Relaxed structures from a DFT study of these cases:
- Pt in place of one W atom in the top plane of the W(110) surface
- Pt in place of one W atom 2.2 Å below the W(110) surface
- Pt in place of one W atom 4.4 Å below the W(110) surface

They can include metastable forms, forms that only their symmetry keeps from distorting, and reference structures, such as a clean host or a free molecule. Many lattices were held, and may come from another functional. Learned potentials proposed many of the starting structures, and made any amorphous part.

A slab (1 Pt and 47 W atoms), relaxed in rev-vdW-DF2 with the first 16 atoms held:
48
Lattice="7.7703 0 0 -2.5901 7.3259 0 0 0 24.7" pbc="T T F"
W 0 0 5.5
W 2.59 0.916 5.5
W 5.18 1.831 5.5
W 0 2.747 5.5
W 2.59 3.663 5.5
W 5.18 4.579 5.5
W 0 5.494 5.5
W 2.59 6.41 5.5
W 3.885 0 7.743
W 6.475 0.916 7.743
W 1.295 1.831 7.743
W 3.885 2.747 7.743
W -1.295 3.663 7.743
W 1.295 4.579 7.743
W 3.885 5.494 7.743
W -1.295 6.41 7.743
W 0 0 9.994
W 2.591 0.917 9.987
W 5.178 1.833 9.989
W 0 2.747 9.989
W 2.592 3.662 9.989
W 5.179 4.578 9.987
W 0 5.494 9.994
W 2.59 6.41 9.989
W 3.883 0 12.232
W 6.468 0.921 12.223
W 1.296 1.83 12.232
W 3.885 2.747 12.239
W -1.296 3.665 12.232
W 1.302 4.574 12.223
W 3.887 5.495 12.232
W -1.295 6.41 12.227
W 7.748 0.016 14.446
W 0.023 5.478 14.447
W 2.578 0.898 14.5
W 5.178 1.833 14.486
W 0 2.747 14.495
W 2.592 3.661 14.486
W 5.193 4.597 14.5
W 2.59 6.41 14.495
W 6.487 0.907 16.643
W 1.283 4.587 16.643
Pt -1.296 6.411 16.644
W 3.936 0.032 16.654
W 1.308 1.89 16.654
W 3.885 2.747 16.655
W 6.463 3.605 16.654
W 3.835 5.463 16.655

A slab (1 Pt and 47 W atoms), relaxed in rev-vdW-DF2 with the first 16 atoms held:
48
Lattice="7.7703 0 0 -2.5901 7.3259 0 0 0 24.7" pbc="T T F"
W 0 0 5.5
W 2.59 0.916 5.5
W 5.18 1.831 5.5
W 0 2.747 5.5
W 2.59 3.663 5.5
W 5.18 4.579 5.5
W 0 5.494 5.5
W 2.59 6.41 5.5
W 3.885 0 7.743
W 6.475 0.916 7.743
W 1.295 1.831 7.743
W 3.885 2.747 7.743
W -1.295 3.663 7.743
W 1.295 4.579 7.743
W 3.885 5.494 7.743
W -1.295 6.41 7.743
W 0 0 9.99
W 2.59 0.916 10.01
W 5.18 1.832 9.99
W 0.009 2.741 9.973
W 2.59 3.663 9.99
W 5.18 4.579 9.989
W 0 5.495 9.99
W 2.582 6.417 9.973
W 3.881 0.003 12.233
W 6.475 0.916 12.228
W 1.299 1.829 12.233
W -1.27 3.646 12.193
W 1.295 4.579 12.228
W 3.86 5.512 12.192
W 3.899 2.767 12.255
W -1.309 6.391 12.255
Pt 5.18 4.58 14.39
W 0.005 0.026 14.508
W 2.591 0.916 14.47
W 5.176 1.806 14.508
W -0.048 2.782 14.486
W 2.568 3.65 14.508
W 0.023 5.508 14.508
W 2.64 6.376 14.486
W 3.906 2.776 16.599
W -1.315 6.382 16.599
W 3.879 0.005 16.655
W 6.476 0.916 16.668
W 1.303 1.827 16.655
W -1.231 3.619 16.707
W 1.296 4.579 16.668
W 3.823 5.539 16.707

A slab (1 Pt and 47 W atoms), relaxed in rev-vdW-DF2 with the first 16 atoms held:
48
Lattice="7.7703 0 0 -2.5901 7.3259 0 0 0 24.7" pbc="T T F"
W 0 0 5.5
W 2.59 0.916 5.5
W 5.18 1.831 5.5
W 0 2.747 5.5
W 2.59 3.663 5.5
W 5.18 4.579 5.5
W 0 5.494 5.5
W 2.59 6.41 5.5
W 3.885 0 7.743
W 6.475 0.916 7.743
W 1.295 1.831 7.743
W 3.885 2.747 7.743
W -1.295 3.663 7.743
W 1.295 4.579 7.743
W 3.885 5.494 7.743
W -1.295 6.41 7.743
W 7.747 0.016 9.957
W 2.577 0.897 10.013
W 5.177 1.834 9.989
W 0 2.747 9.987
W 2.594 3.66 9.989
W 5.194 4.598 10.013
W 0.023 5.478 9.957
W 2.59 6.41 9.987
W 3.921 0.017 12.234
W 6.513 0.889 12.226
W 1.3 1.871 12.234
W 3.885 2.747 12.226
W 6.47 3.623 12.234
W 1.257 4.605 12.226
W 3.849 5.476 12.234
Pt -1.294 6.411 12.205
W 7.756 0.009 14.515
W 2.575 0.894 14.452
W 5.181 1.83 14.487
W 0 2.746 14.485
W 2.589 3.663 14.487
W 5.195 4.599 14.452
W 0.013 5.484 14.515
W 2.59 6.409 14.485
W 1.291 1.825 16.644
W 3.885 2.746 16.617
W -1.292 3.667 16.644
W 3.888 5.498 16.644
W 1.29 7.32 16.644
W 6.471 0.917 16.677
W 1.299 4.575 16.677
W -1.296 6.409 16.662
